Relaxed structures from a DFT study of the reaction O-H* + O-Co(C5H5)* → (O)2Co* + CpH (later ligand exchange; following O-H* + CoCp2 → O-Co(C5H5)* + CpH; the grafted Co is bonded to one O and two OH of the surface) on hydroxylated α-Al2O3(0001), with 15.3 bridging OH per nm²

They can include metastable forms and reference structures, such as a clean host or a free molecule. Learned potentials proposed many of the starting structures, and made any amorphous part.

A slab (Al49C5CoH25O84, net moment 1 μB), relaxed in r2SCAN+rVV10 with the first 35 atoms held:
164
Lattice="12.5758 0 0 -6.2879 10.891 0 0 0 22.5" pbc="T T F"
Al 0.001 0 6
Al 8.085 1.556 6
Al 3.594 3.112 6
Al -0.897 4.668 6
Al 7.187 6.224 6
Al 2.696 7.78 6
Al -1.796 9.335 6
O 11.002 0.59 6.137
O 1.299 1.069 6.137
O 3.871 1.453 6.137
O 6.511 2.146 6.137
O 9.383 2.625 6.137
O -0.621 3.009 6.137
O 2.019 3.702 6.137
O 4.892 4.181 6.137
O 7.464 4.565 6.137
O -2.472 5.258 6.137
O 0.401 5.737 6.137
O 2.972 6.121 6.137
O 5.612 6.814 6.137
O -4.091 7.293 6.137
O -1.519 7.677 6.137
O 1.121 8.369 6.137
O 3.994 8.848 6.137
O 6.565 9.233 6.137
O -3.37 9.925 6.137
O -0.498 10.404 6.137
O 2.074 10.789 6.137
Al 5.391 1.038 7.002
Al 0.899 2.594 7.002
Al 8.984 4.149 7.002
Al 4.492 5.705 7.002
Al 0.001 7.261 7.002
Al -4.491 8.817 7.002
Al 3.594 10.373 7.002
Al 2.695 0.518 7.282
Al 10.78 2.073 7.282
Al 6.29 3.629 7.281
Al 1.796 5.189 7.279
Al -2.694 6.743 7.279
Al 5.391 8.298 7.281
Al 0.899 9.855 7.282
O 4.27 0.073 8.284
O 6.787 0.562 8.276
O 9.603 0.932 8.279
O -0.214 1.619 8.283
O 2.296 2.118 8.284
O 5.105 2.493 8.283
O 7.872 3.173 8.283
O 10.385 3.666 8.279
O 0.613 4.042 8.279
O 3.377 4.732 8.278
O 5.892 5.222 8.278
O 8.702 5.597 8.28
O -1.122 6.292 8.273
O 1.397 6.785 8.275
O 4.211 7.156 8.273
O 6.975 7.84 8.28
O -3.091 8.339 8.281
O -0.291 8.715 8.276
O 2.482 9.402 8.276
O 4.997 9.89 8.277
O -4.774 10.267 8.283
Al 3.592 3.116 9.15
Al -0.903 4.672 9.144
Al 7.193 6.217 9.147
Al 8.091 1.547 9.156
Al 2.697 7.786 9.157
Al -1.799 9.343 9.157
Al -6.286 10.886 9.156
Al 5.387 1.046 9.614
Al 0.896 2.59 9.61
Al 8.985 4.134 9.614
Al 4.494 5.711 9.599
Al -0.007 7.278 9.602
Al -4.484 8.808 9.613
Al 3.595 10.363 9.615
O 0.18 5.627 10.429
O 2.973 6.35 10.43
O 1.3 8.275 10.45
O 8.365 0.127 10.455
O 11.2 0.452 10.472
O 1.113 0.961 10.475
O 3.859 1.701 10.47
O 6.695 2.038 10.469
O 9.209 2.511 10.476
O -0.613 3.209 10.48
O 2.193 3.618 10.478
O 4.697 4.09 10.481
O 7.464 4.775 10.464
O -2.288 5.125 10.47
O 5.806 6.687 10.461
O 8.309 7.178 10.477
O -1.523 7.895 10.473
O 3.811 8.733 10.463
O 6.573 9.427 10.471
O -3.184 9.808 10.478
O -0.685 10.304 10.454
Al 1.758 5.273 11.315
Al 2.704 0.533 11.379
Al 10.797 2.035 11.4
Al 6.291 3.615 11.395
Al -2.671 6.727 11.385
Al 5.383 8.265 11.389
Al 0.909 9.877 11.394
Al 8.076 1.573 11.736
Al 3.57 3.172 11.72
Al -0.913 4.637 11.722
Al 7.173 6.204 11.713
Al -1.769 9.359 11.732
Al 6.289 10.838 11.731
Al 2.647 7.785 11.751
O 1.477 6.682 12.545
O 4.214 7.285 12.54
O 4.077 0.017 12.587
O 6.92 0.47 12.576
H 4.844 0.611 12.639
O 9.615 1.076 12.562
O 2.377 2.101 12.61
O 5.086 2.675 12.576
O 7.665 3.095 12.633
O -2.011 3.51 12.625
O 0.674 4.318 12.621
O 3.168 4.736 12.636
O 6.04 5.094 12.607
H 3.925 5.357 12.612
O 8.728 5.765 12.563
O -1.314 6.164 12.625
O 6.762 7.703 12.645
H 7.582 8.21 12.649
O -2.946 8.257 12.637
O -0.243 8.986 12.626
O 2.291 9.333 12.608
O 5.16 9.721 12.611
H 3.047 9.941 12.629
O -4.73 10.567 12.629
O -0.439 1.448 12.656
H 1.067 3.437 12.7
H 8.415 3.713 12.653
H -0.44 6.589 12.678
H 0.408 1.89 12.776
H 0.192 8.14 12.808
H -4.285 9.781 12.956
H 7.144 0.101 13.433
H 2.657 1.723 13.449
H 6.408 4.82 13.449
H 9.791 1.278 13.48
H 5.265 2.884 13.492
H -1.632 3.261 13.471
H 8.905 5.966 13.481
H 4.339 7.45 13.475
H -2.539 7.992 13.469
H 5.514 9.464 13.465
Co 1.935 5.601 14.041
H 2.484 8.033 15.329
H 0.001 7.009 15.492
C 2.252 7 15.543
C 0.916 6.45 15.612
C 3.17 5.954 15.74
H 4.247 6.031 15.722
H 0.215 4.361 15.947
C 2.415 4.739 15.877
C 1.03 5.064 15.867
H 2.831 3.751 16.015

A slab (Al49C5CoH25O84, net moment 1 μB), relaxed in r2SCAN+rVV10 with the first 35 atoms held:
164
Lattice="12.5758 0 0 -6.2879 10.891 0 0 0 22.5" pbc="T T F"
Al 0.001 0 6
Al 8.085 1.556 6
Al 3.594 3.112 6
Al -0.897 4.668 6
Al 7.187 6.224 6
Al 2.696 7.78 6
Al -1.796 9.335 6
O 11.002 0.59 6.137
O 1.299 1.069 6.137
O 3.871 1.453 6.137
O 6.511 2.146 6.137
O 9.383 2.625 6.137
O -0.621 3.009 6.137
O 2.019 3.702 6.137
O 4.892 4.181 6.137
O 7.464 4.565 6.137
O -2.472 5.258 6.137
O 0.401 5.737 6.137
O 2.972 6.121 6.137
O 5.612 6.814 6.137
O -4.091 7.293 6.137
O -1.519 7.677 6.137
O 1.121 8.369 6.137
O 3.994 8.848 6.137
O 6.565 9.233 6.137
O -3.37 9.925 6.137
O -0.498 10.404 6.137
O 2.074 10.789 6.137
Al 5.391 1.038 7.002
Al 0.899 2.594 7.002
Al 8.984 4.149 7.002
Al 4.492 5.705 7.002
Al 0.001 7.261 7.002
Al -4.491 8.817 7.002
Al 3.594 10.373 7.002
Al 2.693 0.519 7.282
Al 10.78 2.074 7.282
Al 6.29 3.63 7.28
Al 1.796 5.19 7.28
Al -2.694 6.743 7.279
Al 5.389 8.298 7.281
Al 0.901 9.853 7.282
O 4.271 0.071 8.285
O 6.787 0.56 8.278
O 9.601 0.931 8.279
O -0.216 1.62 8.282
O 2.295 2.116 8.283
O 5.105 2.49 8.283
O 7.871 3.173 8.282
O 10.384 3.668 8.28
O 0.613 4.043 8.279
O 3.38 4.729 8.274
O 5.893 5.222 8.277
O 8.701 5.598 8.279
O -1.122 6.294 8.275
O 1.397 6.786 8.273
O 4.214 7.157 8.272
O 6.974 7.841 8.28
O -3.094 8.341 8.28
O -0.29 8.716 8.276
O 2.482 9.401 8.279
O 4.996 9.891 8.279
O -4.777 10.268 8.283
Al 3.592 3.115 9.147
Al 7.193 6.218 9.147
Al 8.091 1.547 9.152
Al -0.901 4.672 9.151
Al 2.7 7.781 9.164
Al -1.799 9.339 9.15
Al 6.286 10.89 9.156
Al 5.387 1.042 9.612
Al 0.893 2.595 9.609
Al 8.988 4.138 9.615
Al 4.498 5.708 9.598
Al -0.008 7.276 9.607
Al -4.492 8.812 9.611
Al 3.594 10.36 9.618
O 0.188 5.629 10.429
O 2.982 6.342 10.421
O 8.362 0.118 10.461
O 11.193 0.459 10.473
O 1.103 0.966 10.474
O 3.859 1.695 10.469
O 6.695 2.031 10.47
O 9.206 2.512 10.473
O -0.613 3.218 10.48
O 2.201 3.613 10.475
O 4.705 4.083 10.477
O 7.466 4.774 10.463
O -2.285 5.132 10.47
O 5.808 6.687 10.46
O 8.306 7.181 10.473
O -1.531 7.912 10.466
O 1.303 8.265 10.452
O 3.804 8.734 10.473
O 6.566 9.431 10.472
O -3.196 9.82 10.477
O -0.686 10.304 10.461
Al 1.772 5.264 11.32
Al 2.684 0.544 11.381
Al 10.797 2.054 11.399
Al 6.296 3.613 11.392
Al -2.674 6.734 11.379
Al 5.378 8.265 11.391
Al 0.907 9.847 11.387
Al 8.074 1.566 11.725
Al 3.581 3.159 11.715
Al -0.894 4.674 11.735
Al 7.171 6.205 11.712
Al -1.808 9.383 11.719
Al 6.273 10.843 11.733
Al 2.636 7.763 11.773
O 4.225 7.286 12.537
O 4.062 0.028 12.601
O 6.935 0.446 12.6
H 4.82 0.635 12.64
O 9.611 1.088 12.566
O 2.376 2.098 12.604
O 5.098 2.654 12.573
O 7.667 3.087 12.63
O -2.003 3.538 12.626
H 8.421 3.7 12.649
O 0.682 4.301 12.617
O 3.204 4.702 12.645
O 6.043 5.087 12.607
H 3.955 5.328 12.609
O 8.728 5.77 12.559
O -1.302 6.219 12.605
O 1.542 6.619 12.554
H -0.495 6.771 12.642
O 6.761 7.705 12.645
H 7.588 8.2 12.65
O -2.978 8.276 12.63
O -0.283 8.892 12.558
O 2.265 9.316 12.636
O 5.149 9.724 12.613
H 3.028 9.918 12.65
O -4.746 10.574 12.631
O -0.452 1.454 12.66
H 1.061 3.413 12.673
H 0.394 1.893 12.792
H -4.311 9.778 12.946
H 7.297 0.158 13.441
H 2.65 1.723 13.447
H 6.413 4.816 13.45
H 9.791 1.314 13.478
H 5.262 2.894 13.484
H -1.619 3.282 13.469
H 8.911 5.952 13.48
H 4.357 7.416 13.477
H -2.577 7.978 13.452
H -0.06 9.038 13.475
H 5.505 9.463 13.465
Co 1.997 5.556 14.045
H 2.335 8.001 15.346
H -0.058 6.761 15.519
C 0.907 6.29 15.634
C 2.188 6.951 15.557
C 3.199 5.99 15.749
H 4.265 6.165 15.744
H 0.396 4.142 15.945
C 2.552 4.715 15.872
C 1.145 4.916 15.87
H 3.052 3.764 15.995

A slab (Al49C5CoH25O84, net moment 1 μB), relaxed in r2SCAN+rVV10 with the first 35 atoms held:
164
Lattice="12.5758 0 0 -6.2879 10.891 0 0 0 22.5" pbc="T T F"
Al 0.001 0 6
Al 8.085 1.556 6
Al 3.594 3.112 6
Al -0.897 4.668 6
Al 7.187 6.224 6
Al 2.696 7.78 6
Al -1.796 9.335 6
O 11.002 0.59 6.137
O 1.299 1.069 6.137
O 3.871 1.453 6.137
O 6.511 2.146 6.137
O 9.383 2.625 6.137
O -0.621 3.009 6.137
O 2.019 3.702 6.137
O 4.892 4.181 6.137
O 7.464 4.565 6.137
O -2.472 5.258 6.137
O 0.401 5.737 6.137
O 2.972 6.121 6.137
O 5.612 6.814 6.137
O -4.091 7.293 6.137
O -1.519 7.677 6.137
O 1.121 8.369 6.137
O 3.994 8.848 6.137
O 6.565 9.233 6.137
O -3.37 9.925 6.137
O -0.498 10.404 6.137
O 2.074 10.789 6.137
Al 5.391 1.038 7.002
Al 0.899 2.594 7.002
Al 8.984 4.149 7.002
Al 4.492 5.705 7.002
Al 0.001 7.261 7.002
Al -4.491 8.817 7.002
Al 3.594 10.373 7.002
Al 2.694 0.519 7.281
Al 10.78 2.074 7.282
Al 6.29 3.63 7.279
Al 1.796 5.19 7.28
Al -2.694 6.743 7.279
Al 5.389 8.298 7.281
Al 0.901 9.853 7.282
O 4.271 0.07 8.284
O 6.788 0.559 8.278
O 9.601 0.932 8.279
O -0.217 1.622 8.284
O 2.295 2.116 8.282
O 5.105 2.488 8.28
O 7.872 3.173 8.282
O 10.386 3.667 8.282
O 0.612 4.042 8.278
O 3.378 4.73 8.274
O 5.894 5.223 8.275
O 8.702 5.598 8.279
O -1.12 6.293 8.277
O 1.397 6.785 8.276
O 4.214 7.158 8.272
O 6.973 7.842 8.28
O -3.095 8.341 8.28
O -0.29 8.715 8.276
O 2.483 9.402 8.278
O 4.995 9.892 8.279
O -4.778 10.268 8.283
Al 3.592 3.115 9.146
Al 7.192 6.218 9.147
Al -1.799 9.338 9.149
Al 12.572 -0.001 9.157
Al 8.09 1.547 9.152
Al -0.898 4.672 9.15
Al 2.701 7.783 9.164
Al 5.385 1.043 9.611
Al 0.894 2.595 9.609
Al 8.987 4.138 9.613
Al 4.499 5.707 9.598
Al -0.004 7.272 9.611
Al -4.496 8.814 9.61
Al 3.594 10.362 9.618
O 0.195 5.619 10.438
O 2.986 6.352 10.423
O 1.303 8.271 10.448
O 8.363 0.119 10.463
O 11.192 0.461 10.474
O 1.101 0.965 10.471
O 3.856 1.694 10.467
O 6.697 2.03 10.467
O 9.209 2.513 10.475
O -0.604 3.224 10.496
O 2.191 3.61 10.473
O 4.71 4.076 10.459
O 7.465 4.775 10.461
O -2.286 5.134 10.468
O 5.804 6.686 10.463
O 8.301 7.183 10.472
O -1.532 7.912 10.465
O 3.803 8.738 10.477
O 6.563 9.43 10.473
O -3.198 9.821 10.476
O -0.688 10.304 10.461
Al 1.805 5.262 11.328
Al 2.68 0.546 11.379
Al 10.799 2.056 11.403
Al 6.293 3.612 11.388
Al -2.685 6.738 11.372
Al 5.373 8.264 11.395
Al 0.904 9.85 11.385
Al 8.075 1.566 11.725
Al 3.584 3.162 11.711
Al -0.903 4.685 11.73
Al 7.163 6.202 11.713
Al -1.812 9.388 11.718
Al 6.27 10.843 11.732
Al 2.632 7.768 11.774
O 1.513 6.634 12.527
O 4.057 0.033 12.6
O 6.935 0.446 12.598
H 4.813 0.644 12.638
O 9.613 1.092 12.57
O 2.363 2.102 12.6
O 5.099 2.646 12.567
O 7.668 3.086 12.629
O -2.001 3.545 12.63
H 8.42 3.701 12.646
O 3.175 4.677 12.603
O 6.044 5.081 12.608
O 8.723 5.772 12.556
O -1.317 6.229 12.596
H -0.529 6.807 12.622
O 4.212 7.289 12.554
O 6.754 7.702 12.647
O -2.986 8.281 12.627
O -0.289 8.893 12.558
O 2.26 9.318 12.639
O 5.149 9.726 12.619
O -4.748 10.573 12.629
O -0.443 1.463 12.655
H 0.412 1.899 12.746
O 0.664 4.332 12.692
H 3.89 5.335 12.656
H 7.581 8.199 12.651
H 3.022 9.922 12.654
H 1.083 3.459 12.774
H -4.31 9.775 12.936
H 7.292 0.159 13.442
H 2.639 1.725 13.442
H 6.43 4.802 13.442
H 9.786 1.322 13.482
H 5.256 2.901 13.476
H -1.612 3.286 13.469
H 8.909 5.956 13.476
H 4.356 7.468 13.483
H -2.587 7.981 13.45
H -0.063 9.038 13.475
H 5.517 9.47 13.467
Co 1.474 5.581 14.066
H 2.26 7.911 15.334
C 1.885 6.921 15.549
H -0.349 7.221 15.537
C 0.496 6.56 15.653
H 3.751 5.703 15.757
C 2.672 5.755 15.772
H -0.457 4.573 15.909
C 1.784 4.66 15.922
C 0.442 5.169 15.856
H 2.059 3.628 16.077

A slab (Al49C5CoH25O84, net moment 3 μB), relaxed in r2SCAN+rVV10 with the first 35 atoms held:
164
Lattice="12.5758 0 0 -6.2879 10.891 0 0 0 22.5" pbc="T T F"
Al 0.001 0 6
Al 8.085 1.556 6
Al 3.594 3.112 6
Al -0.897 4.668 6
Al 7.187 6.224 6
Al 2.696 7.78 6
Al -1.796 9.335 6
O 11.002 0.59 6.137
O 1.299 1.069 6.137
O 3.871 1.453 6.137
O 6.511 2.146 6.137
O 9.383 2.625 6.137
O -0.621 3.009 6.137
O 2.019 3.702 6.137
O 4.892 4.181 6.137
O 7.464 4.565 6.137
O -2.472 5.258 6.137
O 0.401 5.737 6.137
O 2.972 6.121 6.137
O 5.612 6.814 6.137
O -4.091 7.293 6.137
O -1.519 7.677 6.137
O 1.121 8.369 6.137
O 3.994 8.848 6.137
O 6.565 9.233 6.137
O -3.37 9.925 6.137
O -0.498 10.404 6.137
O 2.074 10.788 6.137
Al 5.39 1.038 7.002
Al 0.899 2.594 7.002
Al 8.984 4.149 7.002
Al 4.492 5.705 7.002
Al 0.001 7.261 7.002
Al -4.49 8.817 7.002
Al 3.594 10.373 7.002
Al 2.695 0.52 7.28
Al 10.781 2.076 7.282
Al 6.29 3.631 7.281
Al 1.795 5.186 7.281
Al -2.694 6.741 7.28
Al 5.391 8.299 7.282
Al 0.9 9.855 7.28
O 4.279 0.065 8.284
O 6.79 0.557 8.282
O 9.6 0.932 8.279
O -0.214 1.62 8.278
O 2.3 2.114 8.274
O 5.108 2.488 8.28
O 7.867 3.175 8.281
O 10.379 3.671 8.276
O 0.614 4.048 8.28
O 3.378 4.734 8.281
O 5.888 5.226 8.278
O 8.697 5.6 8.277
O -1.119 6.293 8.275
O 1.4 6.787 8.276
O 4.206 7.155 8.281
O 6.969 7.845 8.279
O -3.092 8.338 8.279
O -0.284 8.714 8.283
O 2.479 9.4 8.283
O 4.994 9.896 8.28
O -4.772 10.268 8.278
Al 3.594 3.107 9.145
Al -1.8 9.334 9.15
Al 0.007 0.002 9.154
Al 8.09 1.555 9.152
Al -0.906 4.669 9.163
Al 7.186 6.221 9.15
Al 2.696 7.778 9.15
Al 5.392 1.033 9.614
Al 0.893 2.596 9.613
Al 8.981 4.149 9.615
Al 4.489 5.705 9.612
Al -0.009 7.271 9.6
Al -4.493 8.818 9.609
Al 3.603 10.376 9.612
O 0.197 5.66 10.446
O 8.369 0.12 10.462
O 11.191 0.484 10.471
O 1.121 0.967 10.465
O 3.875 1.672 10.465
O 6.695 2.026 10.474
O 9.195 2.52 10.469
O -0.624 3.235 10.453
O 2.216 3.588 10.453
O 4.705 4.077 10.473
O 7.454 4.784 10.461
O -2.288 5.138 10.468
O 2.965 6.336 10.472
O 5.795 6.703 10.465
O 8.29 7.183 10.457
O -1.524 7.896 10.473
O 1.307 8.252 10.478
O 3.82 8.739 10.463
O 6.573 9.463 10.463
O -3.181 9.815 10.464
O -0.673 10.288 10.48
Al 1.747 5.173 11.347
Al 2.703 0.517 11.395
Al 10.786 2.089 11.394
Al 6.292 3.625 11.391
Al -2.722 6.715 11.373
Al 5.415 8.31 11.391
Al 0.925 9.848 11.372
Al -0.014 0.042 11.728
Al 8.067 1.572 11.725
Al 3.576 3.131 11.711
Al 7.146 6.239 11.724
Al 2.732 7.788 11.722
Al -1.817 9.34 11.714
Al -0.872 4.687 11.764
O 6.948 0.414 12.614
O 9.606 1.104 12.575
O -0.412 1.564 12.625
O 2.457 2.009 12.604
O 5.109 2.654 12.571
O 7.657 3.089 12.631
O -2.028 3.561 12.623
O 0.654 4.312 12.57
O 3.176 4.674 12.628
O 6.026 5.105 12.613
O 8.677 5.749 12.556
O -1.403 6.201 12.64
O 4.261 7.315 12.555
O 6.778 7.772 12.622
O -2.972 8.227 12.582
H 7.546 8.369 12.637
O -0.27 8.816 12.614
O 2.287 9.311 12.612
O 5.149 9.79 12.605
O -4.762 10.45 12.573
O -2.202 10.857 12.632
H 4.827 0.594 12.655
H 0.313 2.214 12.664
H 8.41 3.705 12.655
H 3.917 5.307 12.669
O 1.649 6.681 12.691
H -0.804 6.948 12.727
H 3.034 9.934 12.653
H 0.849 7.206 12.818
H 7.373 0.144 13.432
H -1.601 3.294 13.443
H 6.423 4.83 13.443
H 5.524 9.504 13.441
H 9.772 1.389 13.474
H 2.807 1.764 13.464
H 5.276 2.909 13.478
H 8.895 5.952 13.464
H 4.381 7.52 13.482
H -2.688 7.977 13.463
H -0.165 9.225 13.477
H -4.604 10.713 13.479
Co 1.631 4.941 14.079
H 0.949 2.594 15.926
H 3.463 3.547 15.935
C 2.559 4.139 15.942
C 1.233 3.636 15.966
H -0.732 4.681 15.979
C 0.347 4.734 15.995
C 2.494 5.56 15.966
C 1.118 5.925 15.985
H 3.334 6.238 16.007
H 0.73 6.933 16.016

A slab (Al49C5CoH25O84, net moment 1 μB), relaxed in r2SCAN+rVV10 with the first 35 atoms held:
164
Lattice="12.5758 0 0 -6.2879 10.891 0 0 0 25" pbc="T T F"
Al 0.001 0 6
Al 8.085 1.556 6
Al 3.594 3.112 6
Al -0.897 4.668 6
Al 7.187 6.224 6
Al 2.696 7.78 6
Al -1.796 9.335 6
O 11.002 0.59 6.137
O 1.299 1.069 6.137
O 3.871 1.453 6.137
O 6.511 2.146 6.137
O 9.383 2.625 6.137
O -0.621 3.009 6.137
O 2.019 3.702 6.137
O 4.892 4.181 6.137
O 7.464 4.565 6.137
O -2.472 5.258 6.137
O 0.401 5.737 6.137
O 2.972 6.121 6.137
O 5.612 6.814 6.137
O -4.091 7.293 6.137
O -1.519 7.677 6.137
O 1.121 8.369 6.137
O 3.994 8.848 6.137
O 6.565 9.233 6.137
O -3.37 9.925 6.137
O -0.498 10.404 6.137
O 2.074 10.788 6.137
Al 5.39 1.038 7.002
Al 0.899 2.594 7.002
Al 8.984 4.149 7.002
Al 4.492 5.705 7.002
Al 0.001 7.261 7.002
Al -4.49 8.817 7.002
Al 3.594 10.373 7.002
Al 2.694 0.519 7.28
Al 10.781 2.077 7.282
Al 6.29 3.631 7.281
Al 1.795 5.186 7.281
Al -2.694 6.74 7.28
Al 5.391 8.299 7.282
Al 0.9 9.855 7.28
O 4.279 0.065 8.283
O 6.79 0.557 8.282
O 9.6 0.933 8.28
O -0.214 1.621 8.279
O 2.299 2.113 8.273
O 5.108 2.489 8.281
O 7.867 3.175 8.282
O 10.379 3.67 8.278
O 0.613 4.048 8.281
O 3.38 4.734 8.278
O 5.888 5.225 8.28
O 8.697 5.599 8.279
O -1.119 6.292 8.277
O 1.4 6.786 8.276
O 4.207 7.156 8.28
O 6.969 7.845 8.279
O -3.092 8.337 8.279
O -0.285 8.714 8.281
O 2.48 9.401 8.281
O 4.995 9.896 8.28
O -4.772 10.267 8.277
Al 3.593 3.109 9.141
Al 2.696 7.779 9.149
Al -1.8 9.333 9.148
Al 0.007 0.003 9.153
Al 8.09 1.556 9.152
Al -0.906 4.668 9.166
Al 7.186 6.22 9.151
Al 5.392 1.033 9.613
Al 0.895 2.599 9.615
Al 8.981 4.149 9.617
Al 4.49 5.705 9.612
Al -0.008 7.271 9.6
Al -4.494 8.816 9.609
Al 3.603 10.376 9.611
O 2.22 3.596 10.448
O 0.194 5.657 10.448
O 8.369 0.121 10.462
O 11.19 0.484 10.472
O 1.12 0.965 10.462
O 3.874 1.67 10.461
O 6.694 2.027 10.475
O 9.195 2.521 10.472
O -0.621 3.235 10.458
O 4.702 4.079 10.481
O 7.453 4.783 10.465
O -2.288 5.135 10.473
O 2.972 6.334 10.468
O 5.796 6.702 10.466
O 8.29 7.181 10.459
O -1.524 7.895 10.473
O 1.308 8.259 10.466
O 3.82 8.741 10.463
O 6.571 9.462 10.463
O -3.182 9.812 10.462
O -0.675 10.289 10.478
Al 2.701 0.51 11.391
Al 10.786 2.089 11.394
Al 6.289 3.624 11.395
Al 1.746 5.192 11.353
Al -2.721 6.713 11.374
Al 5.412 8.308 11.39
Al 0.923 9.847 11.37
Al -0.015 0.038 11.728
Al 8.066 1.571 11.725
Al 3.574 3.12 11.701
Al 7.144 6.238 11.726
Al 2.727 7.791 11.719
Al -1.818 9.339 11.712
Al -0.864 4.688 11.774
O 6.947 0.414 12.614
O 9.606 1.106 12.576
O -0.409 1.563 12.626
O 2.448 1.998 12.58
H 0.32 2.211 12.647
O 5.104 2.651 12.572
O 7.657 3.088 12.634
O -2.021 3.561 12.631
O 0.674 4.289 12.56
O 6.026 5.102 12.621
O 8.677 5.748 12.56
O -1.396 6.203 12.645
O 1.659 6.67 12.644
O 4.258 7.312 12.556
O 6.778 7.771 12.624
O -2.971 8.224 12.583
H 7.545 8.368 12.634
O -0.272 8.819 12.61
O 2.285 9.313 12.613
O 5.149 9.788 12.608
O -4.764 10.441 12.57
O -2.207 10.853 12.632
H 4.82 0.593 12.658
H 8.408 3.706 12.657
O 3.151 4.642 12.661
H 3.872 5.295 12.747
H -0.801 6.957 12.714
H 3.032 9.936 12.651
H 0.847 7.147 12.834
H 7.375 0.14 13.429
H -1.59 3.277 13.443
H 6.439 4.82 13.441
H 5.535 9.495 13.437
H 9.768 1.39 13.475
H 2.756 1.789 13.464
H 5.262 2.91 13.479
H 8.886 5.966 13.467
H 4.37 7.539 13.479
H -2.68 7.976 13.462
H -0.164 9.227 13.472
H -4.594 10.697 13.476
Co 1.725 4.632 14.073
H 0.534 2.452 15.41
H -0.636 4.887 15.536
C 1.042 3.387 15.598
H 3.181 2.789 15.749
C 0.419 4.685 15.655
C 2.429 3.565 15.756
C 2.678 4.975 15.891
C 1.432 5.652 15.886
H 3.649 5.435 16.004
H 1.291 6.72 15.953

A slab (Al49CoH19O84, net moment 3 μB), relaxed in r2SCAN+rVV10 with the first 35 atoms held:
153
Lattice="12.5758 0 0 -6.2879 10.891 0 0 0 25" pbc="T T F"
Al 0.001 0 6
Al 8.085 1.556 6
Al 3.594 3.112 6
Al -0.897 4.668 6
Al 7.187 6.224 6
Al 2.696 7.78 6
Al -1.796 9.335 6
O 11.002 0.59 6.137
O 1.299 1.069 6.137
O 3.871 1.453 6.137
O 6.511 2.146 6.137
O 9.383 2.625 6.137
O -0.621 3.009 6.137
O 2.019 3.702 6.137
O 4.892 4.181 6.137
O 7.464 4.565 6.137
O -2.472 5.258 6.137
O 0.401 5.737 6.137
O 2.972 6.121 6.137
O 5.612 6.814 6.137
O -4.091 7.293 6.137
O -1.519 7.677 6.137
O 1.121 8.369 6.137
O 3.994 8.848 6.137
O 6.565 9.233 6.137
O -3.37 9.925 6.137
O -0.498 10.404 6.137
O 2.074 10.788 6.137
Al 5.39 1.038 7.002
Al 0.899 2.594 7.002
Al 8.984 4.149 7.002
Al 4.492 5.705 7.002
Al 0.001 7.261 7.002
Al -4.49 8.817 7.002
Al 3.594 10.373 7.002
Al 2.695 0.519 7.281
Al 10.78 2.074 7.281
Al 6.291 3.631 7.281
Al 1.796 5.188 7.279
Al -2.694 6.743 7.278
Al 5.39 8.298 7.283
Al 0.901 9.854 7.28
O 4.275 0.069 8.282
O 6.79 0.559 8.278
O 9.6 0.931 8.278
O -0.214 1.619 8.279
O 2.298 2.117 8.282
O 5.109 2.491 8.283
O 7.869 3.175 8.281
O 10.379 3.669 8.275
O 0.616 4.044 8.282
O 3.38 4.729 8.281
O 5.891 5.224 8.283
O 8.699 5.6 8.278
O -1.122 6.292 8.269
O 1.401 6.784 8.276
O 4.209 7.154 8.282
O 6.97 7.844 8.281
O -3.094 8.341 8.277
O -0.286 8.715 8.276
O 2.48 9.4 8.28
O 4.993 9.892 8.28
O -4.775 10.269 8.279
Al 3.599 3.108 9.149
Al 8.091 1.552 9.151
Al -0.911 4.668 9.151
Al 7.192 6.222 9.153
Al 2.698 7.782 9.164
Al -1.8 9.338 9.151
Al -6.287 10.888 9.153
Al 5.394 1.035 9.613
Al 0.893 2.593 9.613
Al 8.982 4.146 9.614
Al 4.499 5.705 9.609
Al -0.012 7.281 9.595
Al -4.494 8.816 9.613
Al 3.594 10.364 9.617
O 0.178 5.641 10.416
O 8.363 0.115 10.463
O 11.189 0.474 10.469
O 1.118 0.968 10.468
O 3.871 1.679 10.463
O 6.699 2.031 10.467
O 9.198 2.516 10.466
O -0.626 3.226 10.454
O 2.22 3.601 10.477
O 4.703 4.083 10.492
O 7.464 4.786 10.465
O -2.29 5.135 10.472
O 2.976 6.32 10.459
O 5.8 6.699 10.471
O 8.302 7.186 10.466
O -1.526 7.904 10.455
O 1.307 8.25 10.459
O 3.804 8.732 10.473
O 6.566 9.457 10.466
O -3.187 9.815 10.469
O -0.682 10.298 10.466
Al 1.721 5.213 11.264
Al 2.699 0.516 11.385
Al 10.782 2.072 11.387
Al 6.304 3.626 11.389
Al -2.683 6.731 11.383
Al 5.387 8.296 11.389
Al 0.909 9.84 11.383
Al 12.557 0.025 11.726
Al 8.068 1.566 11.723
Al 3.589 3.122 11.725
Al 7.171 6.246 11.724
Al -1.815 9.351 11.723
Al -0.894 4.667 11.751
Al 2.65 7.75 11.77
O 6.945 0.433 12.61
H 4.838 0.589 12.642
O 9.609 1.092 12.566
O -0.416 1.549 12.626
O 2.471 2.003 12.627
O 5.135 2.637 12.56
O 7.673 3.091 12.63
O -2.039 3.547 12.622
O 0.645 4.225 12.564
O 6.056 5.105 12.621
O 8.713 5.766 12.57
O -1.306 6.216 12.613
O 1.565 6.618 12.605
H -0.538 6.816 12.618
O 4.231 7.305 12.57
O 6.77 7.767 12.629
O -2.937 8.218 12.61
H 7.525 8.379 12.648
O -0.27 8.87 12.555
O 2.273 9.305 12.632
O 5.146 9.778 12.614
H 3.035 9.908 12.646
O -4.763 10.442 12.571
O -2.213 10.876 12.627
H 0.313 2.194 12.656
H 8.433 3.698 12.653
H 3.983 5.282 12.729
O 3.271 4.611 12.779
H 7.345 0.136 13.431
H 2.901 1.677 13.423
H -1.614 3.262 13.435
H 6.475 4.812 13.434
H -2.53 7.926 13.429
H 5.548 9.486 13.436
H 9.778 1.358 13.47
H 5.313 2.883 13.467
H 8.88 6.032 13.473
H 4.376 7.575 13.477
H -0.073 9.077 13.467
H -4.605 10.71 13.475
Co 1.666 5.186 13.762
